Relaxed surfaces of MnFeGaNi3O8 (R3m)

Miller indices refer to the conventional cell with roughly a = 5.9 Å, c = 14.3 Å. A slab's termination, or an adsorbate's site, needn't be the most stable one. Unless it was free, the lattice is the bulk crystal's, which may come from another functional.

A (01-12) slab (3 Fe, 3 Ga, 3 Mn, 9 Ni and 24 O atoms, net moment 12 μB), relaxed in r2SCAN+U with the first 14 atoms held:
42
Lattice="5.8098 0 0 0 5.8931 0 0 0 25.5911" pbc="T T F"
Mn 0 0.175 11.28
O 1.337 1.539 11.285
O 4.473 1.539 11.285
Ni 0 3.108 11.277
O 1.364 4.681 11.277
O 4.446 4.681 11.277
Ga 2.905 4.706 12.377
O 0 0.221 13.189
Ni 1.448 1.68 13.339
Ni 4.362 1.68 13.339
O 0 3.056 13.275
O 2.905 0.311 13.414
O 2.905 3.161 13.472
Fe 0 4.558 14.314
Ni 2.905 0.101 7.209
O 1.621 1.621 7.197
O 4.189 1.621 7.197
O 1.734 4.49 7.164
O 4.076 4.49 7.165
Mn 2.905 3.043 7.347
Ga 0 1.656 8.157
O 2.905 0.018 9.187
O 2.905 3.112 9.163
O 0 3.162 9.239
Ni 1.431 4.562 9.188
Ni 4.379 4.562 9.189
O 0 0.144 9.344
Fe 2.904 1.508 10.216
Ni 2.9 0.219 15.437
O 1.6 1.809 15.389
Mn 2.911 3.225 15.417
O 1.542 4.563 15.44
O 4.237 4.573 15.401
O 4.268 1.824 15.502
Ga 0.165 1.789 16.534
O 2.841 3.309 17.317
Ni 4.356 4.679 17.411
O 2.864 0.074 17.532
O 5.718 0.253 17.523
Ni 1.319 4.691 17.47
O 5.678 3.208 17.67
Fe 3.756 1.684 17.845

A (11-20) slab (4 Fe, 4 Ga, 4 Mn, 12 Ni and 32 O atoms, net moment 16 μB), relaxed in r2SCAN+U:
56
Lattice="5.8931 0 0 0.1654 8.2738 0 0 0 26.0771" pbc="T T F"
O 4.511 4.309 7.508
Ni 4.596 6.339 7.495
O 5.563 8.054 7.603
O 2.862 6.176 8.432
O 3.103 2.162 8.636
O 0.177 2.29 8.65
Fe 1.268 7.276 8.603
Ga 4.644 1.137 8.677
Mn 3.086 4.109 8.669
Ni 5.886 4.082 8.813
O 5.911 5.916 8.854
Ni 1.573 2.03 10.024
O 1.564 4.109 9.968
O 4.469 4.191 10.212
Ni 4.462 6.192 10.211
O 1.464 8.272 10.195
O 4.635 8.265 10.252
O 5.927 1.895 11.546
Ga 1.581 5.211 11.547
Ni 2.886 0.004 11.568
Mn 5.841 0.009 11.588
O 2.839 1.998 11.562
O 3.072 6.268 11.592
O 5.956 6.334 11.617
Fe 4.373 3.01 11.653
O 1.332 0.014 12.886
O 4.457 0.002 12.966
Ni 1.452 2.062 13.003
O 1.593 4.139 13.111
Ni 4.481 6.199 13.074
O 4.361 4.151 13.191
Fe 1.509 7.146 14.424
Ga 4.445 1.074 14.53
O 0.043 2.132 14.485
O 2.927 2.197 14.46
Mn 2.977 4.146 14.489
Ni 5.915 4.141 14.509
O 3.063 6.031 14.531
O 5.868 6.135 14.516
O 1.606 4.128 15.825
O 1.44 0.054 15.865
Ni 1.433 2.055 15.866
O 4.328 4.135 15.882
Ni 4.602 6.167 16.053
O 4.593 8.246 16.109
O 2.881 1.779 17.223
Ni 3.023 8.219 17.265
Ga 1.78 5.274 17.4
O 0.239 6.299 17.441
O 3.206 6.427 17.427
Mn 0.222 8.246 17.408
Fe 4.132 3.139 17.474
O 5.726 2.039 17.645
O 2.533 3.917 18.474
O 1.482 0.172 18.569
Ni 1.566 2.202 18.582

A (01-12) slab (6 Fe, 6 Ga, 6 Mn, 18 Ni and 48 O atoms, net moment 24 μB), relaxed in r2SCAN+U with the first 30 atoms held:
84
Lattice="8.2754 0 0 0.1178 8.2746 0 0 0 26.6907" pbc="T T F"
Fe 7.324 3.142 11.277
Fe 3.246 7.279 11.277
Mn 0.125 0.123 12.38
O 2.034 0.128 12.385
O 6.454 0.12 12.377
O 0.157 2.032 12.385
Ni 2.213 2.182 12.377
O 4.291 2.315 12.377
O 2.376 4.257 12.377
Mn 4.321 4.26 12.38
O 6.231 4.265 12.385
O 4.354 6.17 12.385
Ni 6.41 6.319 12.377
O 0.212 6.452 12.377
Ga 5.391 1.235 13.477
Ga 1.312 5.373 13.477
O 0.157 0.155 14.289
O 4.354 4.292 14.289
Ni 2.213 0.148 14.439
O 2.176 2.146 14.374
Ni 0.18 2.211 14.439
Ni 6.41 4.286 14.439
Ni 4.376 6.348 14.439
O 6.373 6.283 14.374
O 6.457 2.287 14.514
O 2.378 6.424 14.514
O 4.291 0.151 14.572
O 0.212 4.288 14.572
Fe 3.246 3.2 15.414
Fe 7.442 7.337 15.414
O 2.263 0.238 8.146
O 4.298 2.013 8.14
O 0.284 2.262 8.142
Fe 2.51 2.482 8.064
O 2.074 4.278 8.141
Ni 6.369 2.172 8.242
O 6.483 4.159 8.233
Ni 2.261 6.342 8.246
O 4.252 6.422 8.24
Mn 4.272 0.051 8.292
O 6.099 0.195 8.278
Mn 0.111 4.271 8.293
O 0.275 6.098 8.293
Ga 5.394 5.314 9.205
Ga 0.993 0.975 9.315
O 2.242 2.21 10.142
O 6.287 2.057 10.219
O 2.137 6.257 10.224
Ni 6.247 0.065 10.275
O 4.238 0.154 10.345
Ni 4.306 2.156 10.314
O 0.215 4.235 10.347
Ni 2.217 4.274 10.314
Ni 0.155 6.245 10.279
O 6.451 6.349 10.349
O 4.29 4.23 10.425
O 0.017 0.018 10.471
O 2.388 0.198 16.505
Mn 4.304 0.215 16.532
O 6.232 0.163 16.521
O 4.384 2.112 16.481
Ni 6.431 2.192 16.525
Mn 0.276 4.305 16.502
O 2.164 4.325 16.503
O 0.262 6.208 16.478
Ni 2.315 6.405 16.546
O 4.366 6.551 16.514
O 0.225 2.374 16.595
O 6.591 4.283 16.596
Ga 5.387 5.48 17.579
Ga 1.327 1.194 17.722
O 4.385 0.367 18.373
O 0.332 4.478 18.438
O 0.131 0.025 18.534
Ni 6.421 0.095 18.528
Ni 4.322 2.235 18.487
Ni 2.399 4.325 18.53
O 2.114 6.275 18.516
Ni 0.298 6.403 18.483
O 6.19 2.112 18.628
O 2.458 2.338 18.649
O 4.462 4.189 18.594
O 6.618 6.302 18.707
Fe 6.83 3.867 18.932

A (11-23) slab (5 Fe, 5 Ga, 5 Mn, 15 Ni and 40 O atoms, net moment 22 μB), relaxed in r2SCAN+U with the first 24 atoms held:
70
Lattice="5.8931 0 0 2.8639 9.6468 0 0 0 26.2516" pbc="T T F"
O 1.491 3.196 10.976
O 4.242 3.168 10.98
O 2.719 7.94 11.08
O 5.761 7.965 11.133
Ni 7.242 6.592 11.637
O 2.809 5.22 12.123
O 5.866 5.257 12.2
O 1.491 0.363 12.321
O 4.242 0.383 12.302
Ga 4.216 2.247 12.635
Ni 1.349 3.976 12.879
Ni 2.785 8.798 12.887
Mn 5.718 8.799 12.89
Fe 4.365 5.702 13.139
O 4.355 7.594 13.468
O 7.106 7.566 13.472
O 2.719 2.692 13.572
O 5.761 2.717 13.624
Ni 1.349 1.344 14.129
O 5.673 9.618 14.614
O 5.866 0.008 14.692
O 4.355 4.761 14.812
O 7.106 4.782 14.794
Ga 7.08 6.646 15.126
O 1.438 1.119 7.337
O 2.918 6.149 7.332
O 4.348 0.977 7.42
O 5.77 6.187 7.402
Ni 4.354 5.062 7.901
Mn 8.712 9.59 7.942
Ni 5.761 9.583 7.984
Ga 1.372 2.77 8.07
Fe 7.308 6.478 8.095
O 5.703 3.554 8.468
O 7.241 8.405 8.459
O 4.292 8.48 8.516
O 2.916 3.578 8.634
Ni 4.36 2.178 9.111
O 2.962 0.864 9.718
O 5.793 0.932 9.792
O 4.233 5.634 9.835
O 7.368 5.59 9.818
Ga 4.229 7.52 10.117
Mn 2.861 4.412 10.412
Ni 5.797 4.401 10.378
Ni 7.237 9.237 10.399
Fe 1.464 1.297 10.711
Ni 2.79 3.55 15.39
Mn 5.72 3.548 15.37
Ni 4.205 8.375 15.389
Fe 4.359 0.433 15.644
O 1.208 2.337 15.963
O 4.36 2.339 15.971
O 2.76 7.043 15.975
O 5.608 7.107 16.075
Ni 4.207 5.773 16.644
O 5.667 4.374 17.126
O 2.861 4.395 17.255
O 4.133 9.23 17.372
O 7.198 9.18 17.373
Ga 1.238 1.443 17.662
Ni 4.235 3.104 17.851
Fe 7.221 5.091 17.916
Mn 2.761 7.905 17.881
Ni 5.669 7.912 17.883
O 4.128 6.821 18.403
O 7.214 6.795 18.546
O 2.788 1.892 18.553
O 5.648 1.918 18.651
Ni 4.212 0.728 18.832

A (02-21) slab (5 Fe, 5 Ga, 5 Mn, 15 Ni and 40 O atoms, net moment 20 μB), relaxed in r2SCAN+U with the first 24 atoms held:
70
Lattice="5.8098 0 0 -2.9049 9.8347 0 0 0 26.6744" pbc="T T F"
Fe 2.905 9.752 11.097
Ni 2.905 1.813 11.43
Ni -1.457 6.732 11.422
Ni 1.457 6.732 11.422
Ga 0 3.726 11.756
O 2.905 5.344 11.901
O 1.568 0.393 12.098
O 4.242 0.393 12.098
O 0 5.521 12.067
Mn 0 8.988 12.667
O -1.364 7.728 13.248
O 1.364 7.728 13.248
O 2.905 2.606 13.264
O 0 2.785 13.399
Fe 2.905 4.406 13.576
Ni 1.457 1.385 13.901
Ni 4.353 1.385 13.901
Ni 0 6.301 13.909
Ga 2.905 8.214 14.235
O 0 9.833 14.38
O 0 0.174 14.545
O -1.337 4.881 14.577
O 1.337 4.881 14.577
Mn 0 3.642 15.146
O 4.913 1.129 7.082
Mn 2.651 9.713 7.95
O 0.055 3.47 8.263
O 1.435 8.424 8.342
O -1.632 8.552 8.258
O 2.917 3.601 8.558
Ni 4.385 2.274 8.812
Fe 0.015 5.138 8.799
Ni 1.469 2.318 8.954
Ni 2.898 7.181 8.972
Ga -0.127 9.031 9.243
O 0.037 0.913 9.46
O 2.903 1.013 9.488
O -1.579 5.768 9.56
O 1.602 5.756 9.576
Mn 2.926 4.453 10.15
O 4.298 3.225 10.747
O 1.536 3.23 10.779
O 2.903 7.951 10.783
O -0.019 8.134 10.926
O 1.341 2.366 15.701
O 4.451 2.389 15.732
O 0.052 7.074 15.775
O 2.935 7.241 15.855
Fe 0.06 8.889 16.006
Ni 0.023 0.96 16.416
Ni 1.489 5.833 16.425
Ni -1.431 5.866 16.362
Ga 2.829 2.807 16.699
O -0.025 4.443 16.855
O -1.477 9.402 17.022
O 2.943 4.615 17.133
O 1.597 9.338 17.059
Mn 3.001 8.184 17.649
O -1.442 6.924 18.186
O 0.145 1.759 18.327
O 3.173 1.966 18.291
O 1.686 6.813 18.301
Fe -0.817 3.347 18.354
Ni 1.632 0.56 18.826
Ni 4.476 0.49 18.854
Ni 3.176 5.489 18.922
Ga 0.128 7.614 18.854
O 3.048 9.039 19.22
O 0.115 9.217 19.581
O -1.276 4.471 19.655
